Relaxed structures: amorphous Si46Al30Ca24 oxynitride with 30% N

A learned potential made each cell by melting and quenching, and DFT then relaxed it at 0 K.

A cell of the glass, with its volume free (Al12Ca10N18O41Si20), relaxed in r2SCAN+rVV10:
101
Lattice="10.9296 0 0 0 10.9296 0 0 0 10.9296" pbc="T T T"
N 6.003 5.094 0.068
N 1.372 7.729 0.055
O 10.194 0.796 0.166
Si 2.98 8.199 0.197
Al 3.696 0.665 0.312
O 5.425 0.899 0.536
N 10.103 8.984 0.596
O 6.488 7.875 0.691
O 3.186 9.846 0.749
N 9.891 6.19 0.892
O 1.464 4.861 1.02
N 3.851 6.975 1.01
Si 5.561 6.594 1.062
Si 10.928 7.499 1.075
Si 10.724 4.71 1.188
Si 10.348 10.529 1.27
Ca 8.805 2.429 1.638
Si 5.792 4.334 1.625
O 4.029 4.081 1.732
O 2.942 1.318 1.796
Al 2.874 5.591 1.846
O 6.588 2.992 1.96
Ca 8.178 8.29 2.025
O 8.867 10.787 2.018
O 0.734 10.77 2.215
Al 2.495 10.494 2.305
O 10.355 3.794 2.474
N 5.94 5.778 2.531
Al 3.37 2.76 2.713
O 0.326 7.636 2.659
Ca 6.004 1.043 3.074
O 4.214 10.498 3.135
O 2.546 8.803 3.254
O 2.07 3.556 3.562
N 2.368 6.149 3.659
Si 8.633 10.844 3.677
Si 1.453 7.598 3.81
O 7.225 10.058 3.888
N 8.725 1.544 3.992
O 4.542 2.491 3.989
Si 3.994 9.183 4.027
O 9.762 9.676 3.999
Ca 0.162 2.334 4.137
O 5.063 8.121 4.457
Si 1.985 4.804 4.645
Ca 5.328 5.852 4.727
O 2.239 1.581 5.228
N 0.795 8.122 5.247
O 0.494 4.746 5.339
Si 10.586 9.341 5.361
O 3.324 9.834 5.425
Al 3.605 2.656 5.455
Al 8.362 2.381 5.587
O 7.678 3.984 5.713
N 3.15 4.416 5.887
Ca 6.919 8.663 5.924
Al 1.989 0.086 6.004
N 0.213 10.795 6.038
O 7.083 6.437 6.146
O 9.34 8.857 6.344
O 7.207 1.391 6.394
N 9.988 2.415 6.511
O 4.538 2.059 6.84
Al 10.686 4.049 6.822
Si 7.772 5.148 6.839
O 5.504 10.556 6.762
Si 4.042 9.866 6.934
Si 10.493 0.956 7.22
Si 5.904 1.164 7.213
Ca 0.359 6.877 7.153
O 9.408 5.252 7.321
O 4.551 8.402 7.303
Si 2.781 4.863 7.557
N 2.813 10.696 7.625
N 2.606 6.528 7.773
O 1.176 4.333 7.889
Si 9.154 9.297 7.936
N 9.427 0.046 8.228
O 0.84 1.443 8.204
O 7.679 8.754 8.168
O 7.011 4.752 8.272
Si 3.853 7.379 8.403
O 10.349 8.377 8.63
Al 4.155 2.349 8.669
N 3.87 4.136 8.694
Si 1.967 0.453 8.91
N 5.738 1.428 8.866
O 5.21 6.692 8.927
Al 5.473 5.003 9.216
O 3.61 8.491 9.622
Ca 6.157 8.811 9.656
N 2.964 1.491 9.802
O 1.226 10.307 9.794
Al 8.938 0.663 9.886
Ca 1.43 3.417 10.01
Al 0.318 8.906 10.027
Ca 8.5 4.998 10.085
Si 6.55 1.097 10.293
O 7.435 10.638 10.252
O 7.875 2.09 10.393
O 10.265 3.783 10.808

A cell of the glass, with its volume free (Al13Ca10N17O40Si18), relaxed in r2SCAN+rVV10:
98
Lattice="10.734 0 0 0 10.734 0 0 0 10.734" pbc="T T T"
Al 0.596 1.464 0.253
N 10.387 10.632 0.292
O 2.369 1.991 0.443
O 6.155 6.765 0.464
Al 5.665 3.602 0.703
Si 6.124 8.361 0.795
Si 7.156 5.537 0.933
O 2.336 7.702 0.932
O 6.053 1.943 1.106
Si 8.882 7.782 1.052
N 8.711 6.095 1.151
N 10.413 8.103 1.643
O 4.776 8.776 1.601
Ca 4.426 0.458 1.743
N 7.563 8.706 1.684
O 0.748 5.228 1.889
Al 10.712 9.852 1.915
O 0.391 1.78 2.035
O 8.522 2.134 2.127
Ca 2.079 3.455 2.141
N 6.266 4.657 2.138
Al 3.2 8.479 2.313
Al 0.905 6.906 2.436
O 1.632 9.741 2.636
Al 6.871 1.83 2.696
Si 9.819 1.639 3.01
O 3.984 2.34 2.999
O 9.519 10.653 3.093
O 6.565 0.209 3.209
Al 7.827 9.747 3.171
Ca 9.484 4.973 3.312
O 2.482 7.257 3.406
O 3.758 9.807 3.713
Si 6.217 4.407 3.799
O 0.033 6.718 4.033
O 6.707 2.842 4.114
Si 2.209 10.139 4.148
N 10.03 2.6 4.36
Si 3.821 3.017 4.438
O 4.683 4.434 4.459
O 1.668 0.816 4.557
O 2.233 3.472 4.595
O 7.611 8.868 4.728
O 7.155 5.257 4.778
Al 0.934 2.307 5.095
Al 2.6 7.436 5.196
O 1.943 9.118 5.411
Ca 5.296 9.225 5.472
Si 10.552 6.683 5.625
O 4.227 7.377 5.72
O 4.146 2.202 5.821
Ca 8.336 3.324 5.815
N 9.697 5.316 6.022
O 9.859 8.119 6.072
Si 8.47 8.985 6.112
O 8.769 10.615 6.182
O 1.404 6.619 6.346
Ca 5.402 5.676 6.499
O 1.401 2.13 6.809
Al 2.97 2.895 7.004
O 9.661 1.904 7.5
N 7.603 8.626 7.537
Ca 1.699 10.1 7.542
Ca 5.609 1.37 7.619
N 3.431 4.642 7.591
Si 9.039 0.456 7.694
Si 9.853 4.996 7.654
O 4.635 10.021 7.661
Al 1.873 5.515 7.884
N 5.918 3.659 8.079
O 8.537 4.077 8.112
N 0.546 4.3 8.161
O 10.195 10.157 8.286
Al 0.36 2.501 8.386
O 6.961 6.115 8.442
N 3.679 2.237 8.595
O 9.738 6.337 8.597
Al 8.284 7.247 8.561
N 7.699 0.432 8.74
Si 4.36 3.815 8.812
Si 7.116 4.533 8.835
O 1.364 1.102 9.144
Si 7.427 9.514 9.058
O 3.514 8.194 9.209
Si 4.483 9.543 9.241
O 1.801 6.269 9.491
O 0.996 8.722 9.511
Si 2.917 1.315 9.776
Si 10.285 9.474 9.825
N 8.78 8.525 9.952
N 6.029 9.152 9.958
Si 2.202 7.717 10.052
O 10.401 2.721 10.154
N 3.706 10.665 10.206
O 4.329 4.099 10.425
N 7.174 4.244 10.5
Ca 10.61 5.101 10.514
Ca 8.265 1.987 10.557

A cell of the glass, with its volume free (Al12Ca10N18O41Si20), relaxed in r2SCAN+rVV10:
101
Lattice="10.7296 0 0 0 10.7296 0 0 0 10.7296" pbc="T T T"
Al 9.232 6.711 0.091
N 4.18 2.973 0.212
O 1.857 7.981 0.185
Si 0.452 8.765 0.311
Si 2.539 2.402 0.369
Si 0.572 4.756 0.386
N 7.579 2.288 0.53
O 6.097 10.125 0.515
N 3.423 10.443 0.689
O 10.042 3.757 0.756
Al 8.213 4.23 0.798
N 6.333 5.005 0.77
N 4.641 7.879 0.911
Al 7.461 0.357 0.979
O 0.663 10.176 1.093
Ca 10.256 1.511 1.183
O 10.052 7.965 1.152
Si 4.773 9.581 1.259
Al 5.296 6.242 1.639
O 1.84 1.863 1.728
O 8.862 5.76 1.699
Al 2.093 0.084 1.889
O 1.011 5.475 1.883
O 3.899 5.264 2.221
O 7.791 10.516 2.612
Ca 5.002 3.36 2.807
Al 10.203 5.422 2.848
Al 2.466 6.005 2.875
O 2.664 7.747 2.865
Ca 8.195 8.128 2.928
O 4.838 9.76 2.897
N 5.945 7.075 3.147
Al 4.361 8.113 3.355
N 9.717 1.37 3.488
O 1.949 10.584 3.606
O 10.437 3.959 3.656
Si 8.224 0.776 3.887
O 3.782 1.82 3.932
O 6.898 4.489 3.867
O 10.267 6.773 3.953
O 6.992 1.913 4.091
Si 6.469 6.021 4.385
Si 10.409 2.565 4.456
Si 2.468 1.099 4.567
Ca 1.247 8.528 4.564
O 2.487 5.858 4.671
O 1.219 2.117 4.946
Ca 5.341 0.367 4.967
Al 7.562 3.325 5.089
O 3.933 8.089 5.08
N 7.772 6.708 5.179
O 5.113 5.699 5.306
O 9.628 8.651 5.346
O 7.913 10.653 5.264
Si 9.398 7.019 5.354
Si 3.706 6.493 5.569
N 9.298 2.88 5.778
O 2.946 0.375 5.943
Al 8.954 9.876 6.432
O 6.83 3.972 6.531
O 9.941 6.284 6.68
O 5.165 1.9 6.846
O 1.199 8.356 6.962
Ca 3.434 9.102 7.079
O 10.423 10.555 7.149
N 3.38 6.666 7.185
O 5.594 10.03 7.177
Si 9.926 2.904 7.344
Ca 7.894 5.738 7.381
O 0.66 3.533 7.49
Ca 2.375 2.021 7.568
Al 5.573 3.458 7.588
Ca 1.083 5.972 7.796
Si 5.461 0.71 7.94
O 8.221 9.34 7.98
Si 0.609 9.48 7.962
N 3.973 4.16 8.319
Si 4.286 5.917 8.337
O 1.923 10.236 8.534
N 9.168 2.423 8.68
N 5.927 6.359 8.683
O 4.06 0.654 8.767
N 6.507 1.259 9.102
Ca 6.147 8.705 9.14
O 6.402 3.816 9.17
O 3.771 8.844 9.373
N 10.565 8.919 9.411
Si 8.915 9.334 9.478
Si 8.131 1.534 9.568
Si 3.009 10.608 9.746
Si 6.584 5.329 9.87
O 8.261 5.391 9.895
N 3.476 6.071 9.9
O 2.076 1.335 9.958
Si 3.456 4.346 9.998
O 0.036 5.938 10.14
O 8.138 8.042 10.185
N 8.695 0.071 10.346
Al 5.906 2.565 10.364
N 1.886 3.892 10.53
Si 3.387 7.67 10.507

A cell of the glass, with its volume free (Al13Ca10N17O42Si19), relaxed in r2SCAN+rVV10:
101
Lattice="10.8157 0 0 0 10.8157 0 0 0 10.8157" pbc="T T T"
O 2.413 9.517 0
O 3.988 5.495 0.471
O 1.143 0.903 0.622
Si 8.861 2.217 0.659
O 10.369 2.783 0.728
Ca 7.324 6.441 0.718
N 7.411 8.761 0.73
O 4.713 8.383 0.899
Si 5.123 0.893 1.124
Al 8.877 9.756 1.121
Si 2.253 10.622 1.109
O 8.747 0.704 1.254
O 3.491 0.875 1.317
O 10.138 8.161 1.309
Si 0.833 2.212 1.53
Al 6.321 3.789 1.459
O 1.802 3.535 1.59
Si 6.045 9.042 1.634
N 8.071 3.251 1.789
O 5.443 2.351 1.874
O 8.993 5.914 2.183
O 1.701 6.451 2.223
N 5.794 10.611 2.202
Ca 4.255 6.475 2.405
O 6.178 5.16 2.531
N 1.917 9.926 2.616
Al 1.237 4.856 2.693
Si 8.813 4.402 2.862
Al 9.538 7.55 2.921
Al 1.753 8.081 2.888
Ca 3.492 2.644 2.979
O 6.027 8.075 2.993
N 0.886 1.655 3.206
O 8.977 9.469 3.177
Ca 7.235 1.327 3.268
N 10.406 4.166 3.438
Si 1.764 0.271 3.888
O 0.258 7.955 3.901
O 3.14 7.866 3.955
O 4.397 4.467 4.163
Si 0.55 3 4.313
N 1.907 4.055 4.327
O 7.879 4.277 4.291
Ca 4.781 9.799 4.332
Al 6.129 4.903 4.428
O 8.599 7.126 4.356
Al 6.969 7.696 4.421
N 3.156 0.869 4.66
Si 8.667 9.762 4.783
O 8.894 0.578 5.054
N 5.833 1.649 5.123
O 5.972 6.514 5.113
O 7.135 9.354 5.091
O 0.95 10.286 5.107
Si 3.222 4.364 5.318
Si 0.386 8.77 5.363
Ca 9.513 5.454 5.597
Al 2.999 7.494 5.646
Si 4.29 1.445 5.835
N 0.088 2.444 5.819
O 9.69 9.057 5.857
O 3.131 5.795 6.127
Si 9.654 1.485 6.215
O 1.344 7.831 6.232
O 6.011 4.278 6.312
O 4.233 8.566 6.258
Al 6.693 2.607 6.374
N 3.622 3.074 6.452
O 8.351 2.293 6.944
Ca 1.797 1.126 7.166
N 4.283 0.51 7.278
Ca 5.497 6.73 7.32
Si 4.823 3.743 7.534
O 7.86 7.115 7.636
O 9.928 0.771 7.727
O 10.236 5.756 7.705
Al 3.791 9.519 7.711
O 2.021 10.025 8.062
N 6.028 2.639 8.198
O 7.356 0.212 8.329
Ca 1.931 6.015 8.322
Si 8.516 1.304 8.439
Si 8.835 6.094 8.42
O 7.982 4.697 8.577
N 4.259 4.902 8.552
Al 5.564 0.615 8.664
N 3.301 7.815 8.728
O 5.266 9.526 8.941
Ca 7.527 8.889 9.119
Si 7.111 3.51 9.308
Al 1.915 8.828 9.311
O 0.673 7.643 9.703
N 8.323 2.317 9.802
O 5.758 6.803 9.752
Si 4.944 5.314 10.038
O 9.059 6.811 9.952
Al 4.569 8.174 9.97
O 9.571 9.489 10.17
O 5.479 0.956 10.396
N 6.27 4.289 10.54
Si 10.136 7.99 10.47

A cell of the glass, with its volume free (Al13Ca10N17O40Si18), relaxed in r2SCAN+rVV10:
98
Lattice="10.6905 0 0 0 10.6905 0 0 0 10.6905" pbc="T T T"
N 1.621 2.957 0.04
O 8.663 6.215 0.046
O 10.293 0.359 0.147
O 4.058 2.158 0.059
Si 8.251 4.643 0.103
O 9.675 3.878 0.266
N 3.107 9.388 0.298
Ca 5.708 0.686 0.516
Al 10.358 6.686 0.566
Si 4.154 8.067 0.556
O 5.717 8.638 0.661
O 8.157 9.449 0.766
Si 9.81 9.641 0.773
Si 3.036 3.031 1.003
O 7.136 4.192 1.148
N 3.678 4.614 1.179
Ca 10.38 2.232 1.579
Al 6.898 9.079 1.947
N 3.889 7.222 2.091
Ca 1.994 10.502 2.194
O 10.487 6.585 2.323
N 10.554 9.465 2.254
Si 4.274 5.572 2.411
O 2.801 2.374 2.47
O 8.725 1.009 2.677
N 6.239 0.013 2.854
Al 7.109 4.175 2.857
O 7.342 7.849 3.059
O 3.859 9.643 3.284
N 0.449 3.983 3.44
N 5.804 5.499 3.369
O 6.739 2.639 3.546
N 8.462 5.232 3.501
Si 3.38 8.06 3.473
Al 9.894 10.612 3.542
Si 7.383 1.12 3.566
Al 2.319 3.68 3.593
Si 10.182 5.447 3.575
Al 0.044 8.087 3.584
O 0.347 1.279 3.716
O 1.826 8.342 3.687
O 3.411 5.05 3.78
Si 7.294 6.45 3.814
Si 5.028 10.466 4.076
Si 0.394 2.663 4.649
N 9.832 9.298 4.749
O 4.423 1.182 4.762
N 10.632 6.567 4.769
O 3.957 7.383 4.84
Al 4.723 5.802 4.962
N 7.72 0.773 5.192
N 2.082 2.752 5.174
O 5.572 9.473 5.209
O 7.024 6.61 5.437
O 2.255 0.018 5.692
Si 3.005 1.398 5.773
Ca 5.969 2.837 5.817
N 9.912 2.865 5.787
Al 6.905 10.06 6.122
Ca 2.356 8.631 6.156
Al 8.98 1.433 6.318
O 4.639 4.794 6.335
Si 10.668 6.624 6.438
Si 9.612 9.361 6.38
O 7.459 4.298 6.714
Si 7.687 5.929 6.828
Ca 2.41 4.333 6.945
O 8.088 9.058 6.975
O 9.95 0.134 7.054
O 1.467 6.343 7.059
O 10.626 8.241 7.056
O 6.142 0.464 7.215
Al 9.389 3.929 7.212
N 9.368 5.829 7.159
N 3.652 1.926 7.325
O 8.513 2.239 7.896
Si 4.995 1.17 8.019
O 6.847 6.593 8.047
O 2.822 9.076 8.263
O 0.124 3.621 8.361
O 5.847 2.55 8.504
Ca 5.398 4.966 8.522
Ca 10.682 1.253 8.896
O 3.237 4.267 9.046
Ca 1.257 7.727 8.998
Si 7.402 2.499 9.079
O 4.656 0.107 9.222
O 2.157 0.738 9.276
Al 2.882 2.416 9.332
O 7.611 4.122 9.374
Ca 7.851 8.035 9.425
Si 3.119 10.114 9.452
Al 0.484 4.194 9.992
O 3.979 6.845 10.13
O 7.511 1.513 10.287
Al 2.874 5.454 10.4
N 1.07 5.883 10.379
O 10.22 8.329 10.474

A cell of the glass, with its volume free (Al12Ca10N18O41Si20), relaxed in r2SCAN+rVV10:
101
Lattice="10.782 0 0 0 10.782 0 0 0 10.782" pbc="T T T"
Ca 5.098 2.107 0.001
Si 10.386 5.019 0.074
N 1.357 5.206 0.054
O 3.235 9.112 0.27
Al 1.558 3.242 0.429
O 3.34 3.584 0.444
O 9.845 10.522 0.352
Si 5.83 6.761 0.51
O 5.644 8.361 0.594
Ca 1.421 10.768 0.727
O 4.369 6.037 0.802
N 7.496 6.57 1.212
Al 8.276 0.247 1.251
Ca 1.532 7.41 1.402
O 10.031 7.754 1.391
Si 9.914 2.981 1.466
Al 4.473 9.354 1.496
O 4.416 0.351 1.581
O 8.739 1.922 1.555
N 9.55 4.696 1.647
N 0.701 2.62 2.082
Al 8.512 7.956 2.211
N 5.303 2.787 2.251
O 1.773 9.441 2.433
Si 8.292 5.567 2.457
O 6.757 0.505 2.596
Ca 3.406 4.578 2.64
O 8.469 9.651 2.571
Si 5.242 1.174 2.76
O 7.18 4.643 3.121
O 4.664 8.666 3.092
Si 6.012 3.6 3.521
O 2.839 6.771 3.545
N 8.511 6.83 3.665
Al 0.476 3.329 3.812
O 1.361 4.807 3.79
Si 1.283 9.233 3.925
Al 7.683 10.53 3.891
O 0.431 7.821 3.965
Si 3.717 7.997 4.177
N 4.675 0.983 4.334
O 4.888 4.436 4.337
O 0.573 10.64 4.404
O 6.906 2.654 4.509
O 9.555 3.498 4.459
N 8.824 0.898 4.736
Al 1.22 6.258 4.716
Al 9.673 7.589 4.872
Si 8.425 2.482 5.037
N 2.56 9.014 5.007
O 1.32 2.515 5.158
O 6.622 9.976 5.17
Ca 2.693 0.616 5.317
Si 10.082 0.069 5.443
Si 5.559 0.38 5.59
O 10.375 6.153 5.643
O 4.415 7.466 5.602
N 9.587 9.265 5.739
Ca 8.155 5.354 5.776
Ca 4.021 5.15 6.173
O 2.094 6.398 6.288
O 8.105 3.075 6.597
Al 2.878 7.984 6.554
O 4.458 10.307 6.565
O 10.623 1.039 6.687
Si 0.85 2.388 6.708
Ca 6.258 8.139 6.677
O 8.383 7.407 6.992
N 6.068 1.246 7.06
O 6.04 5.775 7.068
Si 9.261 8.743 7.324
O 2.28 1.825 7.389
O 0.267 3.576 7.547
Si 7.092 2.451 7.782
Ca 0.242 5.82 7.819
O 10.757 8.293 7.911
Si 5.152 0.11 7.987
O 8.479 9.949 8.175
N 2.802 8.396 8.309
O 6.076 3.606 8.456
Si 5.719 5.219 8.561
N 5.818 9.447 8.697
Si 2.34 0.992 8.841
O 4.079 5.214 8.848
Si 1.257 8.961 8.79
N 1.159 10.608 8.868
O 7.907 1.928 9.011
N 3.956 0.473 9.124
Ca 9.94 1.274 9.199
Al 3.992 9.253 9.481
Si 7.366 9.601 9.482
N 9.445 5.776 9.724
N 6.452 6.15 9.774
N 8.3 8.287 10.027
O 1.798 1.896 10.093
Si 8.091 6.612 10.214
O 0.78 8.432 10.27
Al 3.243 5.151 10.426
O 10.414 3.279 10.628
O 7.201 10.715 10.657
Al 9.915 8.784 10.772
